Relaxed point defects in Hf3SiO8 (P-43m)

Each is one defect in a periodic cell, named by the atoms that it adds and removes. Nearby atoms may have rearranged, and its site needn't be the most stable one. Unless it was free, the lattice is the bulk crystal's, which may come from another functional.

One interstitial H atom (HHf24O64Si8, charge +1), loosely relaxed in r2SCAN:
97
Lattice="9.997 0 0 0 9.997 0 0 0 9.997" pbc="T T T"
Si 0.016 0.016 0.017
Si 5.004 0.006 0.007
Si 0.007 5.003 0.008
O 0.98 0.983 0.982
O 5.962 0.984 0.984
O 4.044 4.044 0.957
O 9.056 4.033 0.984
O 0.985 5.961 0.986
O 5.972 5.972 0.956
O 9.04 9.041 0.979
O 4.034 9.054 0.983
O 8.482 1.525 1.526
O 6.558 3.482 1.5
O 8.482 6.531 1.518
O 3.482 6.559 1.5
O 1.525 8.484 1.526
O 6.531 8.481 1.518
O 3.481 1.55 1.55
O 1.553 3.479 1.554
Hf 5.11 2.463 2.462
Hf 9.986 2.513 2.514
Hf 7.51 5.014 2.489
Hf 2.464 5.113 2.464
Hf 5.015 7.511 2.489
Hf 9.985 7.527 2.495
Hf 2.514 9.988 2.513
Hf 7.526 9.985 2.495
H 2.784 2.796 2.791
O 3.368 3.369 3.369
O 6.557 1.499 3.482
O 1.551 1.552 3.481
O 8.451 3.485 3.486
O 6.503 6.503 3.478
O 1.498 6.559 3.483
O 3.484 8.453 3.485
O 8.48 8.481 3.49
O 4.044 0.956 4.044
O 9.055 0.983 4.034
O 0.955 4.045 4.046
O 5.884 3.981 3.982
O 3.981 5.886 3.982
O 9.014 5.971 4.033
O 5.97 9.015 4.032
O 0.983 9.056 4.034
Si 0.007 0.007 5.004
Hf 7.511 2.488 5.015
Si 4.975 4.975 4.976
Si 9.981 5.004 5.005
Hf 2.49 7.51 5.016
Hf 7.49 7.489 4.994
Si 5.004 9.981 5.004
Hf 2.462 2.464 5.111
O 3.981 3.981 5.887
O 5.941 5.941 5.942
O 0.984 0.984 5.962
O 5.971 0.956 5.972
O 9.014 4.033 5.972
O 0.955 5.972 5.973
O 4.032 9.015 5.971
O 9.037 9.037 5.971
O 8.481 1.517 6.532
O 6.503 3.477 6.504
O 3.477 6.503 6.504
O 8.462 6.521 6.522
O 1.518 8.482 6.531
O 6.521 8.462 6.521
O 3.482 1.499 6.558
O 1.498 3.483 6.559
Hf 5.015 2.488 7.512
Hf 9.985 2.495 7.526
Hf 2.49 5.015 7.511
Hf 7.49 4.993 7.49
Hf 4.995 7.489 7.49
Hf 9.985 7.494 7.496
Hf 2.497 9.984 7.528
Hf 7.495 9.983 7.495
O 1.525 1.525 8.483
O 6.531 1.517 8.482
O 3.484 3.484 8.453
O 8.481 3.489 8.482
O 1.518 6.53 8.483
O 6.521 6.52 8.463
O 3.49 8.48 8.481
O 8.48 8.479 8.48
O 9.04 0.978 9.041
O 5.971 4.032 9.015
O 4.032 5.97 9.016
O 9.038 5.969 9.038
O 0.978 9.041 9.042
O 5.97 9.037 9.038
O 4.034 0.982 9.054
O 0.984 4.032 9.058
Hf 2.514 2.512 9.987
Hf 7.525 2.495 9.986
Si 5.004 5.004 9.982
Hf 2.496 7.527 9.985
Hf 7.496 7.494 9.984

One interstitial H atom (HHf48O128Si16, charge -1), relaxed in r2SCAN:
193
Lattice="9.997 9.997 0 9.997 0 -9.997 0 9.997 -9.997" pbc="T T T"
O 10.724 11.016 -18.974
O 14.075 14.063 -18.962
O 15.979 15.969 -19.044
O 18.955 19.014 -19.041
Hf 9.997 7.497 -17.477
Hf 14.984 17.473 -17.487
Hf 15.044 12.56 -17.431
O 11.55 11.473 -16.578
O 8.449 8.468 -16.529
O 13.468 13.499 -16.492
O 16.525 16.507 -16.523
O 10.92 8.958 -15.968
O 9.036 10.954 -15.989
O 10.946 13.989 -16.001
O 15.963 14.033 -15.958
O 14.045 15.981 -15.958
O 19.035 15.958 -15.972
O 15.953 19.02 -15.96
O 14.075 11.03 -15.927
Si 4.995 9.991 -14.987
Si 9.997 9.974 -15.026
Hf 12.495 12.437 -15.041
Si 10.009 14.971 -15.019
Si 14.991 15.001 -14.99
Hf 17.492 17.492 -14.999
O 14.027 9.02 -14.061
O 10.975 10.944 -14.069
O 10.954 5.961 -14.032
O 9.023 9.026 -14.041
O 15.98 10.946 -14.022
O 5.965 10.952 -14.017
O 9.038 14.019 -14.04
O 14.045 14.032 -14.01
O 19.035 14.019 -14.032
O 10.973 15.942 -14.048
O 15.965 15.964 -14.026
O 14.032 19.007 -14.029
O 8.474 6.509 -13.484
O 6.527 8.465 -13.478
O 11.528 8.467 -13.486
O 8.491 11.513 -13.495
O 13.472 11.507 -13.471
O 11.53 13.454 -13.505
O 16.525 13.468 -13.484
O 13.471 16.513 -13.477
Hf 9.996 2.517 -12.497
Hf 10.02 7.471 -12.523
Hf 7.527 9.982 -12.508
Hf 12.5 9.985 -12.503
Hf 17.473 10.001 -12.5
Hf 5.009 12.469 -12.467
Hf 10.004 12.495 -12.523
Hf 14.984 12.504 -12.517
Hf 7.501 14.986 -12.502
Hf 12.493 14.98 -12.516
Hf 17.492 14.992 -12.499
Hf 14.998 17.484 -12.507
Hf 12.486 19.972 -12.49
O 8.449 3.465 -11.526
O 6.527 6.516 -11.529
O 11.527 6.508 -11.527
O 3.492 8.481 -11.512
O 8.511 8.457 -11.536
O 13.484 8.456 -11.537
O 6.59 11.522 -11.54
O 11.517 11.515 -11.543
O 16.482 11.519 -11.527
O 8.495 13.474 -11.529
O 13.469 13.464 -11.525
O 11.524 16.517 -11.533
O 10.92 4.026 -11.035
O 14.027 5.933 -10.973
O 9.023 5.953 -10.967
O 6.031 9.01 -10.983
O 10.993 9.021 -10.972
O 15.953 9.027 -10.966
O 18.954 10.949 -10.976
O 4.186 10.977 -11.005
O 9.052 10.951 -10.972
O 14.001 10.951 -10.965
O 5.966 14.007 -10.958
O 10.976 14.028 -10.984
O 15.953 14.03 -10.97
O 9.038 15.964 -10.972
O 14.032 15.961 -10.983
O 10.874 19.001 -10.989
Si 4.995 5.007 -10.002
Si 9.996 4.967 -10.02
Hf 7.527 7.486 -10.012
Hf 12.5 7.491 -10.009
Hf 17.473 7.494 -9.993
Si 5.098 9.986 -10.007
Si 10.02 9.984 -10.009
Si 14.977 9.989 -10.004
Si 19.911 9.982 -10.012
Hf 2.524 12.278 -9.983
Hf 7.53 12.483 -9.996
Hf 12.496 12.479 -10.009
Hf 17.46 12.493 -10.004
Si 5.006 14.982 -9.989
Si 10.009 14.992 -10.012
Hf 12.487 17.502 -10.019
H 2.515 10.278 -9.716
O 6.079 10.941 -9.052
O 9.036 4.004 -9.04
O 10.975 5.924 -9.05
O 5.965 5.976 -9.042
O 4.186 8.988 -9.017
O 9.052 9.021 -9.042
O 14.001 9.028 -9.042
O 10.998 10.945 -9.048
O 15.932 10.96 -9.033
O 9.047 14.028 -9.039
O 14.016 14.041 -9.038
O 10.977 15.943 -9.039
O 8.37 1.54 -8.457
O 11.549 3.415 -8.521
O 6.495 3.491 -8.479
O 3.473 6.535 -8.494
O 8.491 6.498 -8.481
O 13.472 6.523 -8.486
O 1.476 8.449 -8.52
O 6.59 8.453 -8.472
O 11.516 8.451 -8.479
O 16.482 8.467 -8.474
O 8.526 11.519 -8.475
O 13.473 11.524 -8.47
O 6.565 13.475 -8.473
O 11.528 13.462 -8.485
O 8.481 16.518 -8.481
O 3.622 11.578 -8.416
Hf 2.524 10.011 -7.716
Hf 12.495 4.953 -7.557
Hf 4.993 2.503 -7.494
Hf 9.984 2.468 -7.529
Hf 7.493 4.996 -7.497
Hf 5.009 7.527 -7.525
Hf 10.004 7.471 -7.498
Hf 7.53 9.998 -7.511
Hf 12.496 9.985 -7.515
Hf 17.46 9.991 -7.501
Hf 10.017 12.504 -7.49
Hf 7.524 15.002 -7.506
Hf 12.506 14.997 -7.522
O 3.459 8.514 -6.579
O 6.495 1.517 -6.505
O 3.474 3.478 -6.519
O 8.45 3.468 -6.528
O 1.532 6.508 -6.536
O 6.528 6.522 -6.527
O 11.53 6.489 -6.54
O 8.495 8.465 -6.52
O 13.469 8.469 -6.529
O 6.565 11.521 -6.518
O 11.528 11.508 -6.532
O 8.488 13.476 -6.518
O 5.952 4.032 -5.964
O 4.031 5.976 -5.976
O 9.038 5.953 -5.975
O 5.966 9.035 -5.987
O 10.976 9.009 -5.965
O 9.047 10.954 -5.966
O 14.016 10.956 -5.952
O 10.967 14.02 -5.973
Hf 7.493 2.5 -5.002
Si 4.981 4.998 -4.999
Hf 2.511 7.519 -5.039
Hf 7.501 7.492 -5.008
Hf 12.493 7.478 -5.014
Si 5.006 10.005 -5.011
Si 10.008 9.981 -5.001
Hf 7.524 12.488 -4.992
Hf 12.505 12.472 -4.997
Si 10.005 14.988 -5.005
O 10.977 10.955 -4.05
O 4.031 4.02 -4.02
O 5.959 5.959 -4.038
O 9.038 9.021 -4.029
O 3.473 1.503 -3.462
O 1.532 3.46 -3.489
O 6.528 3.469 -3.475
O 3.465 6.507 -3.49
O 8.471 6.51 -3.486
O 6.514 8.463 -3.491
O 11.524 8.46 -3.477
O 8.481 11.512 -3.476
Hf 2.511 4.958 -2.478
Hf 4.996 7.471 -2.526
Hf 9.98 7.503 -2.494
O 1.476 1.477 -1.548
O 3.459 3.418 -1.484
O 6.515 6.505 -1.534
O 8.432 8.458 -1.539

One interstitial H atom (HHf48O128Si16, atomic moments summing to 0.7 μB), relaxed in r2SCAN:
193
Lattice="9.997 9.997 0 9.997 0 -9.997 0 9.997 -9.997" pbc="T T T"
O 10.891 10.98 -19.011
O 14.029 14.028 -19.025
O 15.96 15.961 -19.027
O 18.998 19.022 -19.025
Hf 15.001 12.502 -17.489
Hf 19.989 17.491 -17.491
O 8.471 8.473 -16.518
O 11.522 11.515 -16.524
O 13.474 13.474 -16.517
O 16.517 16.516 -16.517
O 10.962 9.025 -15.965
O 9.029 10.963 -15.967
O 14.029 10.966 -15.963
O 10.961 14.023 -15.967
O 15.962 14.028 -15.963
O 14.028 15.963 -15.961
O 19.027 15.962 -15.963
O 15.96 19.026 -15.96
Si 4.997 9.997 -14.992
Si 9.997 9.996 -15
Hf 12.494 12.494 -15
Si 14.994 14.996 -14.995
Hf 17.493 17.494 -14.996
O 10.963 5.965 -14.029
O 9.031 9.028 -14.031
O 14.026 9.029 -14.032
O 5.966 10.963 -14.025
O 10.966 10.963 -14.033
O 15.96 10.963 -14.029
O 9.031 14.027 -14.029
O 14.028 14.029 -14.027
O 19.027 14.028 -14.028
O 10.962 15.963 -14.027
O 15.962 15.963 -14.028
O 14.028 19.026 -14.025
O 8.475 6.519 -13.474
O 6.523 8.473 -13.474
O 11.52 8.474 -13.476
O 8.48 11.518 -13.477
O 13.471 11.519 -13.475
O 11.521 13.473 -13.476
O 16.516 13.474 -13.475
O 13.474 16.518 -13.472
Hf 10.001 7.494 -12.5
Hf 7.509 9.995 -12.5
Hf 12.496 9.996 -12.497
Hf 17.483 9.999 -12.499
Hf 5.006 12.489 -12.492
Hf 9.998 12.498 -12.5
Hf 14.99 12.499 -12.5
Hf 19.989 12.5 -12.5
Hf 12.494 14.996 -12.498
Hf 17.493 14.995 -12.497
Hf 14.999 17.492 -12.499
O 8.47 3.476 -11.52
O 6.523 6.52 -11.52
O 11.52 6.518 -11.52
O 3.481 8.476 -11.518
O 8.486 8.472 -11.522
O 13.472 8.471 -11.522
O 6.546 11.521 -11.522
O 11.52 11.521 -11.523
O 16.505 11.521 -11.522
O 8.48 13.476 -11.52
O 13.471 13.475 -11.52
O 11.52 16.522 -11.518
O 10.962 4.029 -10.968
O 9.031 5.963 -10.965
O 14.026 5.962 -10.965
O 5.992 9.025 -10.968
O 10.97 9.028 -10.965
O 15.954 9.029 -10.965
O 4.099 10.981 -10.976
O 9.038 10.963 -10.965
O 14.021 10.964 -10.965
O 18.998 10.966 -10.968
O 5.965 14.024 -10.965
O 10.966 14.03 -10.965
O 15.96 14.03 -10.965
O 9.029 15.965 -10.965
O 14.028 15.965 -10.965
O 10.901 19.013 -10.978
Si 4.997 5.001 -9.997
Si 9.997 4.994 -9.998
Hf 7.509 7.495 -10
Hf 12.496 7.497 -9.998
Hf 17.483 7.495 -9.995
H 2.498 10.029 -9.965
Si 5.043 9.997 -9.997
Si 10.004 9.996 -9.998
Si 14.988 9.996 -9.998
Si 19.948 9.995 -9.999
Hf 2.502 12.489 -9.999
Hf 7.51 12.497 -9.995
Hf 12.496 12.496 -9.998
Hf 17.482 12.498 -10
Si 9.998 14.997 -9.999
Hf 12.494 17.496 -9.999
O 9.029 4.027 -9.031
O 5.966 5.969 -9.031
O 10.966 5.961 -9.031
O 4.099 9.017 -9.012
O 9.038 9.029 -9.03
O 14.021 9.029 -9.03
O 5.995 10.966 -9.027
O 10.971 10.963 -9.031
O 15.953 10.964 -9.03
O 9.032 14.029 -9.031
O 14.025 14.032 -9.03
O 10.964 15.964 -9.031
O 8.447 1.525 -8.472
O 6.515 3.479 -8.475
O 11.521 3.469 -8.479
O 3.474 6.526 -8.478
O 8.48 6.516 -8.475
O 13.471 6.518 -8.475
O 1.515 8.472 -8.474
O 6.546 8.471 -8.473
O 11.52 8.471 -8.473
O 16.505 8.472 -8.473
O 3.485 11.524 -8.47
O 8.487 11.521 -8.473
O 13.472 11.521 -8.473
O 6.525 13.474 -8.474
O 11.521 13.474 -8.475
O 8.472 16.516 -8.474
Hf 4.997 2.501 -7.496
Hf 9.99 2.493 -7.505
Hf 2.501 5 -7.5
Hf 7.497 4.998 -7.498
Hf 12.494 4.994 -7.501
Hf 5.006 7.502 -7.505
Hf 9.998 7.494 -7.496
Hf 14.99 7.494 -7.495
Hf 2.502 9.995 -7.505
Hf 7.51 9.999 -7.497
Hf 12.496 9.996 -7.498
Hf 17.482 9.994 -7.496
Hf 10.002 12.499 -7.495
Hf 7.498 14.995 -7.498
O 6.515 1.522 -6.517
O 3.474 3.477 -6.52
O 8.471 3.474 -6.522
O 1.521 6.519 -6.522
O 6.524 6.521 -6.522
O 11.521 6.517 -6.52
O 3.474 8.476 -6.526
O 8.48 8.474 -6.518
O 13.471 8.474 -6.519
O 6.525 11.519 -6.52
O 11.521 11.518 -6.519
O 8.476 13.474 -6.52
O 5.964 4.03 -5.966
O 4.033 5.967 -5.969
O 9.031 5.964 -5.966
O 5.965 9.029 -5.97
O 10.966 9.028 -5.963
O 9.032 10.963 -5.964
O 14.025 10.963 -5.962
O 10.965 14.027 -5.966
Hf 2.501 2.497 -4.997
Hf 7.497 2.499 -5
Si 0.001 4.997 -4.999
Si 4.997 4.997 -4.999
Si 9.998 4.997 -5
Hf 2.5 7.497 -5.002
Hf 7.497 7.496 -5
Hf 12.494 7.497 -4.998
Si 4.998 9.995 -5.001
Si 9.997 9.994 -4.997
Hf 7.498 12.496 -4.999
O 4.033 4.027 -4.029
O 5.963 5.964 -4.032
O 9.029 9.029 -4.028
O 10.964 10.962 -4.03
O 3.474 1.518 -3.471
O 1.521 3.475 -3.477
O 6.524 3.474 -3.476
O 3.474 6.518 -3.478
O 8.471 6.521 -3.476
O 6.515 8.474 -3.48
O 11.52 8.475 -3.472
O 8.472 11.519 -3.477
Hf 2.5 4.995 -2.5
Hf 7.497 4.997 -2.501
Hf 4.996 7.494 -2.503
Hf 9.988 7.502 -2.495
Hf 12.493 9.995 -2.499
O 1.516 1.523 -1.525
O 3.474 3.47 -1.521
O 6.516 6.516 -1.523
O 8.451 8.472 -1.524
Si 4.998 4.995 -0.001

One Si vacancy (Hf24O64Si7), relaxed in r2SCAN:
95
Lattice="9.997 0 0 0 9.997 0 0 0 9.997" pbc="T T T"
Si 4.987 0.004 0.013
Hf 7.531 2.504 0.05
Si 0.004 4.987 0.013
Hf 2.505 7.53 0.051
Hf 7.528 7.528 0.107
O 4.037 4.036 0.926
O 5.954 0.966 0.978
O 9.04 4.006 0.981
O 5.938 5.938 1.028
O 0.966 5.953 0.979
O 4.006 9.04 0.982
O 8.821 8.82 1.199
O 8.633 1.462 1.446
O 1.463 8.632 1.446
O 3.386 1.478 1.462
O 1.479 3.385 1.462
O 6.523 3.435 1.542
O 3.436 6.522 1.543
O 8.457 6.412 1.57
O 6.413 8.456 1.57
Hf 4.992 2.434 2.489
Hf 2.436 4.991 2.49
Hf 7.448 4.978 2.545
Hf 4.979 7.447 2.545
Hf 9.901 7.566 2.466
Hf 7.568 9.9 2.466
Hf 9.931 2.559 2.564
Hf 2.56 9.929 2.564
O 1.491 1.49 3.368
O 3.444 3.443 3.417
O 6.535 1.492 3.453
O 8.439 3.476 3.523
O 1.493 6.534 3.454
O 6.488 6.486 3.521
O 3.477 8.437 3.524
O 8.458 8.457 3.623
O 4.044 0.939 4.015
O 9.036 0.964 4.043
O 0.94 4.043 4.015
O 5.932 4.002 4.032
O 4.003 5.931 4.032
O 0.966 9.035 4.044
O 8.988 5.944 4.077
O 5.945 8.986 4.078
Si 0.005 0.004 5.013
Hf 2.508 2.507 4.974
Hf 7.465 2.455 5.013
Si 4.994 4.993 4.997
Si 9.984 5.012 5.016
Hf 2.455 7.465 5.014
Si 5.012 9.983 5.017
Hf 7.45 7.45 5.055
O 0.999 0.999 5.933
O 4.027 4.025 5.923
O 5.974 0.98 5.959
O 9.071 4.035 6.005
O 0.981 5.973 5.959
O 5.955 5.954 5.976
O 4.035 9.07 6.005
O 9.063 9.063 6.036
O 8.488 1.536 6.504
O 3.508 1.565 6.489
O 1.566 3.509 6.489
O 6.546 3.488 6.539
O 3.489 6.545 6.539
O 1.536 8.488 6.505
O 8.475 6.517 6.559
O 6.517 8.475 6.559
Hf 2.521 0.042 7.467
Hf 0.042 2.522 7.466
Hf 5.055 2.486 7.489
Hf 2.486 5.055 7.49
Hf 9.969 7.554 7.516
Hf 7.554 9.969 7.515
Hf 7.52 5.002 7.562
Hf 5.002 7.52 7.563
O 3.573 3.573 8.414
O 6.617 1.516 8.498
O 1.635 1.635 8.489
O 8.527 3.445 8.514
O 6.512 6.512 8.519
O 1.516 6.618 8.499
O 8.448 8.45 8.529
O 3.444 8.527 8.515
O 9.23 0.89 8.754
O 0.887 9.233 8.753
O 4.107 1.022 9.007
O 1.022 4.108 9.008
O 6.013 4.039 9.063
O 9.028 5.942 9.058
O 4.039 6.013 9.064
O 5.942 9.027 9.059
O 0.096 0.099 9.579
Hf 2.625 2.625 9.919
Si 5.022 5.021 9.985
